Relaxed structures from a DFT study of the reaction SiCl2(g) + Cl* → SiCl3* (insertion in a surface bond) at a surface Si atom on Cl-covered Si(001)-2×1

They can include metastable forms and reference structures, such as a clean host or a free molecule. Learned potentials proposed many of the starting structures, and made any amorphous part.

A slab (Cl18H32Si113), relaxed in r2SCAN+rVV10 with the first 64 atoms held:
163
Lattice="15.3748 0 0 0 15.3748 0 0 0 27.5" pbc="T T F"
H 1.922 0.789 6
H 5.766 0.789 6
H 9.609 0.789 6
H 13.453 0.789 6
H 1.922 3.055 6
H 5.766 3.055 6
H 9.609 3.055 6
H 13.453 3.055 6
H 1.922 4.633 6
H 5.766 4.633 6
H 9.609 4.633 6
H 13.453 4.633 6
H 1.922 6.899 6
H 5.766 6.899 6
H 9.609 6.899 6
H 13.453 6.899 6
H 1.922 8.476 6
H 5.766 8.476 6
H 9.609 8.476 6
H 13.453 8.476 6
H 1.922 10.742 6
H 5.766 10.742 6
H 9.609 10.742 6
H 13.453 10.742 6
H 1.922 12.32 6
H 5.766 12.32 6
H 9.609 12.32 6
H 13.453 12.32 6
H 1.922 14.586 6
H 5.766 14.586 6
H 9.609 14.586 6
H 13.453 14.586 6
Si 1.922 1.922 6.968
Si 5.766 1.922 6.968
Si 9.609 1.922 6.968
Si 13.453 1.922 6.968
Si 1.922 5.766 6.968
Si 5.766 5.766 6.968
Si 9.609 5.766 6.968
Si 13.453 5.766 6.968
Si 1.922 9.609 6.968
Si 5.766 9.609 6.968
Si 9.609 9.609 6.968
Si 13.453 9.609 6.968
Si 1.922 13.453 6.968
Si 5.766 13.453 6.968
Si 9.609 13.453 6.968
Si 13.453 13.453 6.968
Si 0 1.922 8.327
Si 3.844 1.922 8.327
Si 7.687 1.922 8.327
Si 11.531 1.922 8.327
Si 0 5.766 8.327
Si 3.844 5.766 8.327
Si 7.687 5.766 8.327
Si 11.531 5.766 8.327
Si 0 9.609 8.327
Si 3.844 9.609 8.327
Si 7.687 9.609 8.327
Si 11.531 9.609 8.327
Si 0 13.453 8.327
Si 3.844 13.453 8.327
Si 7.687 13.453 8.327
Si 11.531 13.453 8.327
Si 3.874 0 9.684
Si 7.657 0 9.685
Si 11.562 0 9.684
Si 15.344 0 9.685
Si 3.874 3.844 9.684
Si 7.657 3.844 9.684
Si 11.563 3.843 9.684
Si 15.344 3.844 9.685
Si 3.873 7.687 9.684
Si 7.656 7.687 9.684
Si 11.563 7.687 9.683
Si 15.344 7.687 9.684
Si 3.874 11.531 9.684
Si 7.656 11.531 9.684
Si 11.563 11.532 9.683
Si 15.344 11.531 9.685
Si 1.922 0 10.965
Si 9.609 0 10.965
Si 1.922 3.844 10.965
Si 9.61 3.842 10.963
Si 1.922 7.687 10.965
Si 9.61 7.688 10.962
Si 1.922 11.531 10.965
Si 9.61 11.534 10.962
Si 5.765 -0.001 11.119
Si 13.453 0 11.12
Si 5.765 3.842 11.118
Si 13.453 3.844 11.12
Si 5.764 7.687 11.118
Si 13.453 7.687 11.12
Si 5.765 11.532 11.118
Si 13.453 11.531 11.12
Si 1.922 1.922 12.288
Si 9.61 1.922 12.287
Si 1.922 5.766 12.287
Si 9.612 5.765 12.284
Si 1.922 9.609 12.288
Si 9.611 9.612 12.281
Si 1.922 13.453 12.287
Si 9.609 13.453 12.289
Si 5.764 1.921 12.516
Si 13.453 1.922 12.518
Si 5.761 5.765 12.514
Si 13.453 5.765 12.518
Si 5.762 9.61 12.514
Si 13.454 9.609 12.517
Si 5.765 13.453 12.517
Si 13.453 13.453 12.517
Si 0.093 1.922 13.769
Si 3.75 1.922 13.77
Si 7.779 1.92 13.766
Si 11.437 1.922 13.769
Si 0.093 5.764 13.769
Si 3.749 5.765 13.77
Si 7.779 5.759 13.758
Si 11.438 5.764 13.77
Si 0.093 9.609 13.768
Si 3.75 9.609 13.771
Si 7.78 9.615 13.757
Si 11.437 9.612 13.766
Si 0.093 13.452 13.769
Si 3.75 13.453 13.769
Si 7.779 13.452 13.77
Si 11.438 13.453 13.769
Si 0.712 0 14.982
Si 3.132 0 14.983
Si 8.399 0 14.983
Si 10.818 0 14.983
Si 0.712 3.843 14.984
Si 3.132 3.844 14.985
Si 8.396 3.842 14.979
Si 10.816 3.843 14.985
Si 0.711 7.687 14.982
Si 3.131 7.687 14.985
Si 8.4 7.687 14.954
Si 10.818 7.689 14.979
Si 0.712 11.531 14.983
Si 3.131 11.531 14.983
Si 8.4 11.53 14.984
Si 10.818 11.531 14.984
Cl 0.007 0 16.915
Cl 3.836 0.002 16.916
Cl 7.695 0.002 16.916
Cl 11.522 0 16.916
Cl 0.005 3.843 16.917
Cl 3.837 3.848 16.918
Cl 11.514 3.848 16.92
Cl 7.673 3.852 16.907
Cl 0 7.687 16.914
Cl 3.833 7.684 16.919
Cl 7.639 7.713 16.883
Cl 11.506 7.706 16.92
Cl 0.007 11.529 16.916
Cl 3.836 11.53 16.917
Cl 7.698 11.519 16.918
Cl 11.519 11.526 16.917
Si 9.037 6.323 19.37
Cl 7.069 5.957 19.982
Cl 9.344 8.244 20.133
